Relaxed surfaces of RuP (Pnma)

Miller indices refer to the conventional cell with roughly a = 5.5 Å, b = 3.2 Å, c = 6.1 Å. A slab's termination, or an adsorbate's site, needn't be the most stable one. Unless it was free, the lattice is the bulk crystal's, which may come from another functional.

A (011) slab (12 P and 12 Ru atoms), relaxed in RPBE:
24
Lattice="5.5763 0 0 0 6.9813 0 0 0 21.8795" pbc="T T F"
P 3.854 0.669 7.32
P 4.511 4.159 7.32
Ru 0.02 2.101 8.216
Ru 2.768 5.591 8.216
Ru 2.88 2.671 8.408
Ru 5.485 6.161 8.408
P 1.746 0.65 8.874
P 1.043 4.14 8.873
P 4.493 2.77 10.107
P 3.872 6.261 10.107
Ru 0.026 0.783 10.902
Ru 2.763 4.274 10.902
Ru 2.814 1.251 10.978
Ru 5.551 4.742 10.978
P 1.084 2.755 11.772
P 1.705 6.245 11.772
P 4.534 1.385 13.006
P 3.831 4.875 13.006
Ru 2.697 2.854 13.471
Ru 0.091 6.345 13.471
Ru 5.557 3.424 13.663
Ru 2.809 6.915 13.663
P 1.066 1.366 14.559
P 1.723 4.856 14.559

A (011) slab with H added as an adsorbate (1 H, 12 P and 12 Ru atoms), relaxed in RPBE with the first 14 atoms held:
25
Lattice="5.5763 0 0 0 6.9813 0 0 0 21.8795" pbc="T T F"
P 3.854 0.669 6.07
P 4.511 4.159 6.07
Ru 0.02 2.101 6.966
Ru 2.769 5.592 6.966
Ru 2.88 2.67 7.158
Ru 5.486 6.161 7.158
P 1.746 0.65 7.624
P 1.043 4.141 7.623
P 4.493 2.77 8.858
P 3.872 6.261 8.858
Ru 0.026 0.783 9.652
Ru 2.814 1.251 9.728
Ru 2.763 4.274 9.652
Ru 5.551 4.742 9.728
P 1.083 2.764 10.531
P 1.705 6.251 10.527
P 4.508 1.357 11.728
P 3.858 4.847 11.763
Ru 2.704 2.827 12.227
Ru 0.085 6.353 12.241
Ru 2.804 6.876 12.44
Ru 5.554 3.377 12.453
P 1.059 1.338 13.277
P 1.722 4.814 13.291
H 1.903 4.796 14.707

A (011) slab with H added as an adsorbate (1 H, 12 P and 12 Ru atoms), relaxed in RPBE with the first 14 atoms held:
25
Lattice="5.5763 0 0 0 6.9813 0 0 0 21.8795" pbc="T T F"
P 3.854 0.669 6.07
P 4.511 4.159 6.07
Ru 0.02 2.101 6.966
Ru 2.769 5.592 6.966
Ru 2.88 2.67 7.158
Ru 5.486 6.161 7.158
P 1.746 0.65 7.624
P 1.043 4.141 7.623
P 4.493 2.77 8.858
P 3.872 6.261 8.858
Ru 0.026 0.783 9.652
Ru 2.814 1.251 9.728
Ru 2.763 4.274 9.652
Ru 5.551 4.742 9.728
P 1.067 2.76 10.527
P 1.701 6.241 10.505
P 4.533 1.378 11.735
P 3.845 4.862 11.741
Ru 0.057 6.35 12.194
Ru 2.778 2.836 12.257
Ru 2.78 6.895 12.398
Ru 0.029 3.42 12.458
P 1.026 1.35 13.292
P 1.685 4.919 13.315
H 3.083 2.917 13.853
